Relaxed point defects in Ba2MgWO6 (Fm-3m)

Each is one defect in a periodic cell, named by the atoms that it adds and removes. Nearby atoms may have rearranged, and its site needn't be the most stable one. Unless it was free, the lattice is the bulk crystal's, which may come from another functional.

One interstitial Ni atom (Ba12Mg6NiO36W6, charge +2), loosely relaxed in r2SCAN:
61
Lattice="8.1127 4.0564 -4.0564 4.0564 -8.1127 -4.0564 -4.0564 -4.0564 -8.1127" pbc="T T T"
Ba 6.103 -6.065 -14.247
O 6.22 -3.988 -12.251
W 4.072 -8.104 -12.169
O 6.014 -8.134 -12.209
O 4.048 -6.157 -12.226
O 8.18 -5.949 -12.245
Mg 4.068 -4.015 -12.21
O 2.13 -8.075 -12.135
O 4.034 -1.966 -12.148
W 4.02 -0.06 -12.118
Ba 6.128 -6.038 -10.626
O 4.097 -8.078 -10.252
O 0.011 -4.037 -10.256
O 8.136 -4.042 -10.29
Ba 6.134 -2.039 -10.156
O 4.037 -0.056 -10.205
Ba 2.04 -10.146 -10.092
O 0.048 -8.042 -10.081
Ba 2.096 -6.088 -10.148
Ba 1.994 -2.01 -10.134
O 4.08 -4.061 -10.029
W 0.067 -8.038 -8.168
O 1.99 -8.055 -8.136
Mg 4.06 -8.121 -8.102
O 0.052 -6.133 -8.137
Ni 6.101 -6.08 -8.112
O 7.975 -6.13 -8.131
O 4.227 -6.026 -8.095
O 6.051 -4.205 -8.112
Mg 0.017 -4.083 -8.079
O 2.17 -4.112 -8.108
O 10.209 -4.099 -8.092
W 4.033 -4.01 -8.107
Mg 8.138 -4.034 -8.125
O 4.148 -2.148 -8.107
O 0.039 -1.938 -8.062
O 8.116 -1.938 -8.108
Mg 4.11 0.007 -8.138
O 6.195 0.009 -8.127
O -2.133 -4.107 -8.038
O 4.083 -4.057 -6.182
O 8.107 0.011 -6.186
Ba 2.051 -6.091 -6.053
Ba 2.013 -2.001 -6.07
Ba 6.133 -2.038 -6.104
Ba 6.092 2.053 -6.124
O 0.036 -4.051 -5.987
O 8.104 -4.076 -5.975
O 4.064 0.018 -5.988
O 4.062 -8.112 -5.939
Ba 6.072 -6.114 -5.605
W 0.013 -4.049 -4.059
O 0.027 -2.103 -4.066
O 3.999 -1.894 -4.065
W 4.11 -0.032 -4.065
O 5.975 0.07 -4.065
O 2.093 0.158 -4.057
O 4.016 -6.206 -3.985
O 1.945 -4.049 -4.045
Mg 4.031 -4.041 -4.034
Ba 2.009 -1.997 -2.018

One interstitial Ni atom (Ba12Mg6NiO36W6, charge +4, atomic moments summing to 1.8 μB), loosely relaxed in r2SCAN:
61
Lattice="8.1127 4.0564 -4.0564 4.0564 -8.1127 -4.0564 -4.0564 -4.0564 -8.1127" pbc="T T T"
Ba 6.099 -6.067 -14.261
O 6.205 -3.989 -12.254
W 4.056 -8.11 -12.171
O 5.994 -8.144 -12.214
O 4.028 -6.167 -12.229
O 8.169 -5.945 -12.246
Mg 4.073 -4.02 -12.223
O 2.117 -8.081 -12.129
O 4.015 -1.976 -12.139
W 4.003 -0.072 -12.115
Ba 6.119 -6.035 -10.681
O 8.113 -4.052 -10.286
O -0.035 -4.012 -10.291
O 4.092 -8.072 -10.243
Ba 6.131 -2.029 -10.166
O 4.018 -0.07 -10.203
Ba 2.01 -10.157 -10.079
O 0.036 -8.04 -10.082
Ba 2.077 -6.123 -10.147
Ba 1.978 -1.987 -10.139
O 4.091 -4.098 -9.994
W 0.052 -8.038 -8.171
Mg 4.02 -8.161 -8.094
O 1.976 -8.043 -8.134
O 0.039 -6.134 -8.147
Ni 6.083 -6.084 -8.114
O 7.879 -6.121 -8.129
O 4.288 -6.046 -8.1
O 6.048 -4.267 -8.108
Mg -0.018 -4.09 -8.062
O 2.151 -4.121 -8.106
O 10.191 -4.123 -8.095
W 3.977 -3.959 -8.102
Mg 8.147 -4.005 -8.135
O 4.13 -2.14 -8.092
O 0.024 -1.941 -8.057
O 8.097 -1.942 -8.107
Mg 4.1 0.023 -8.15
O 6.178 0.001 -8.114
O -2.15 -4.121 -8.032
O 4.096 -4.104 -6.208
O 8.095 0.004 -6.188
Ba 1.955 -2.009 -6.061
Ba 6.156 -2.044 -6.112
Ba 6.097 2.061 -6.146
Ba 2.013 -6.115 -6.026
O 0.015 -4.056 -5.985
O 8.075 -4.095 -5.985
O 4.015 0.051 -5.965
O 4.054 -8.116 -5.943
Ba 6.046 -6.134 -5.552
W -0.001 -4.055 -4.058
O 1.932 -4.053 -4.057
O 0.014 -2.112 -4.065
O 3.981 -1.915 -4.08
W 4.134 -0.095 -4.07
O 5.96 0.068 -4.066
O 2.063 0.212 -4.064
O 3.997 -6.222 -3.983
Mg 4.011 -4.076 -4.023
Ba 1.98 -2.023 -2.007

One interstitial Ni atom (Ba12Mg6NiO36W6), loosely relaxed in r2SCAN:
61
Lattice="8.1127 4.0564 -4.0564 4.0564 -8.1127 -4.0564 -4.0564 -4.0564 -8.1127" pbc="T T T"
W 8.058 -8.135 -16.18
Ba 6.073 -6.059 -14.224
O 5.982 -8.155 -12.189
O 2.099 -8.084 -12.151
W 4.035 -8.126 -12.188
O 4.053 -6.185 -12.242
O 8.086 -5.965 -12.211
Mg 4.008 -4.027 -12.21
O 6.159 -3.989 -12.218
O 3.987 -1.934 -12.152
Ba 5.99 -6.033 -10.496
O 4.042 -8.085 -10.26
O 8.095 -4.035 -10.263
Ba 2.013 -6.069 -10.174
O 0 -4.035 -10.238
O 4.031 -0.037 -10.2
Ba 2.003 -10.135 -10.112
O -0.011 -8.069 -10.061
Ba 2.026 -2.051 -10.097
Ba 6.082 -2.044 -10.137
O 4.053 -4.059 -10.048
W 0.002 -8.068 -8.139
O 1.918 -8.121 -8.127
Mg 4.041 -8.076 -8.125
Ni 6.74 -6.271 -8.116
O 0.017 -6.147 -8.13
O 8.566 -6.099 -8.124
O 3.906 -6.01 -8.101
O 6.003 -4.33 -8.109
O -2.152 -4.082 -8.061
Mg -0.006 -4.055 -8.104
W 4.033 -4.112 -8.106
O 2.116 -4.012 -8.107
Mg 8.149 -4.019 -8.113
O 10.222 -3.963 -8.087
O 4.165 -2.178 -8.106
O -0.036 -1.941 -8.082
O 8.056 -1.936 -8.107
Mg 4.064 -0.013 -8.109
O 6.161 0.029 -8.128
O 4.04 -4.073 -6.165
O 8.099 0.021 -6.196
Ba 2.003 -6.071 -6.078
Ba 2.041 -1.999 -6.059
Ba 6.055 -2.027 -6.081
Ba 6.094 2.036 -6.131
O -0.009 -4.056 -5.995
O 8.082 -4.074 -5.992
O 4.049 0.022 -6.005
O 4.024 -8.09 -5.948
Ba 5.959 -6.075 -5.742
O 1.911 -4.077 -4.056
W -0.017 -4.045 -4.067
O -0.007 -2.114 -4.086
O 3.988 -1.94 -4.059
O 6.036 -0.131 -4.072
O 2.03 0.014 -4.055
W 4.09 0.033 -4.063
O 4.031 -6.168 -3.971
Mg 4.006 -4.005 -4.032
Ba 2.01 -1.968 -2.054

One interstitial Ni atom (Ba12Mg6NiO36W6, charge +1, atomic moments summing to 1 μB), loosely relaxed in r2SCAN:
61
Lattice="8.1127 4.0564 -4.0564 4.0564 -8.1127 -4.0564 -4.0564 -4.0564 -8.1127" pbc="T T T"
Ba 6.082 -6.068 -14.241
W 4.061 -8.112 -12.169
O 5.998 -8.134 -12.203
O 4.041 -6.168 -12.229
O 8.145 -5.951 -12.235
Mg 4.023 -4.022 -12.21
O 6.195 -3.987 -12.243
O 2.12 -8.089 -12.127
O 4.008 -1.958 -12.15
W 4.002 -0.047 -12.122
Ba 6.071 -6.015 -10.59
O 4.078 -8.083 -10.252
O 8.115 -4.037 -10.286
Ba 2.062 -6.067 -10.162
O -0.036 -4.015 -10.248
O 4.024 -0.052 -10.204
Ba 2.015 -10.146 -10.096
O 0.021 -8.053 -10.078
Ba 1.987 -2.039 -10.134
Ba 6.106 -2.043 -10.142
O 4.063 -4.058 -10.046
W 0.043 -8.045 -8.163
O 1.962 -8.073 -8.138
Mg 4.046 -8.119 -8.113
Ni 6.208 -6.217 -8.115
O 0.027 -6.134 -8.143
O 8.167 -6.128 -8.137
O 4.165 -6.033 -8.096
O 6.033 -4.16 -8.118
Mg -0.001 -4.073 -8.087
O 2.16 -4.113 -8.115
W 4.058 -4.058 -8.11
O 10.2 -4.062 -8.088
Mg 8.112 -4.041 -8.116
O 4.121 -2.162 -8.106
O 0.014 -1.944 -8.063
O 8.106 -1.935 -8.106
Mg 4.077 -0.009 -8.13
O 6.167 -0.001 -8.123
W 8.101 0.006 -8.116
O -2.153 -4.096 -8.044
O 4.059 -4.063 -6.172
O 8.092 0.011 -6.187
Ba 2.038 -6.086 -6.071
Ba 2.023 -2.019 -6.073
Ba 6.085 -2.029 -6.088
Ba 6.065 2.039 -6.104
O 0.009 -4.059 -5.99
O 8.082 -4.082 -5.974
O 4.018 0.034 -5.995
O 4.039 -8.111 -5.942
Ba 6.023 -6.081 -5.64
O -0.024 -2.116 -4.072
O 4.06 -1.914 -4.06
O 2.07 -0.061 -4.058
W 4.054 0 -4.065
O 5.971 -0.007 -4.064
O 4.003 -6.194 -3.981
O 1.924 -4.043 -4.046
Mg 4.021 -4.016 -4.032
Ba 1.997 -1.996 -2.031

One interstitial Ni atom (Ba12Mg6NiO36W6, charge +3, atomic moments summing to 0.9 μB), loosely relaxed in r2SCAN:
61
Lattice="8.1127 4.0564 -4.0564 4.0564 -8.1127 -4.0564 -4.0564 -4.0564 -8.1127" pbc="T T T"
Ba 6.103 -6.06 -14.258
O 8.184 -5.946 -12.251
O 6.218 -3.985 -12.252
W 4.072 -8.104 -12.171
O 6.013 -8.137 -12.217
O 4.049 -6.156 -12.224
Mg 4.097 -4.011 -12.221
O 2.131 -8.074 -12.125
O 4.029 -1.969 -12.145
W 4.024 -0.064 -12.116
Ba 6.145 -6.035 -10.679
O 4.109 -8.069 -10.25
O -0.015 -4.027 -10.278
O 8.126 -4.035 -10.288
Ba 2.095 -6.121 -10.153
Ba 6.136 -2.027 -10.164
O 4.039 -0.058 -10.206
Ba 2.04 -10.15 -10.081
O 0.048 -8.039 -10.079
Ba 1.993 -1.975 -10.132
O 4.105 -4.07 -10.007
W 0.062 -8.034 -8.169
Mg 4.025 -8.128 -8.096
O 1.983 -8.044 -8.134
O 0.058 -6.129 -8.139
Ni 6.099 -6.078 -8.114
O 7.966 -6.128 -8.137
O 4.232 -6.027 -8.092
O 6.077 -4.295 -8.114
Mg -0.01 -4.085 -8.066
O 2.147 -4.11 -8.107
O 10.216 -4.109 -8.094
W 3.978 -4 -8.106
Mg 8.174 -4.026 -8.132
O 4.153 -2.16 -8.101
O 0.038 -1.94 -8.063
O 8.111 -1.941 -8.11
Mg 4.116 0.009 -8.149
O 6.195 0.004 -8.115
O -2.131 -4.112 -8.032
O 4.109 -4.056 -6.201
O 8.11 0.016 -6.188
Ba 1.979 -1.995 -6.061
Ba 6.165 -2.046 -6.111
Ba 6.095 2.071 -6.149
Ba 2.049 -6.112 -6.024
O 0.034 -4.056 -5.985
O 8.09 -4.085 -5.979
O 4.034 0.015 -5.971
O 4.073 -8.12 -5.94
Ba 6.053 -6.119 -5.553
W 0.015 -4.048 -4.058
O 1.948 -4.045 -4.058
O 0.033 -2.099 -4.064
O 3.992 -1.881 -4.071
W 4.167 -0.041 -4.067
O 5.998 0.071 -4.065
O 2.066 0.252 -4.058
O 4.015 -6.208 -3.977
Mg 4.027 -4.049 -4.024
Ba 2.007 -2.013 -2.01
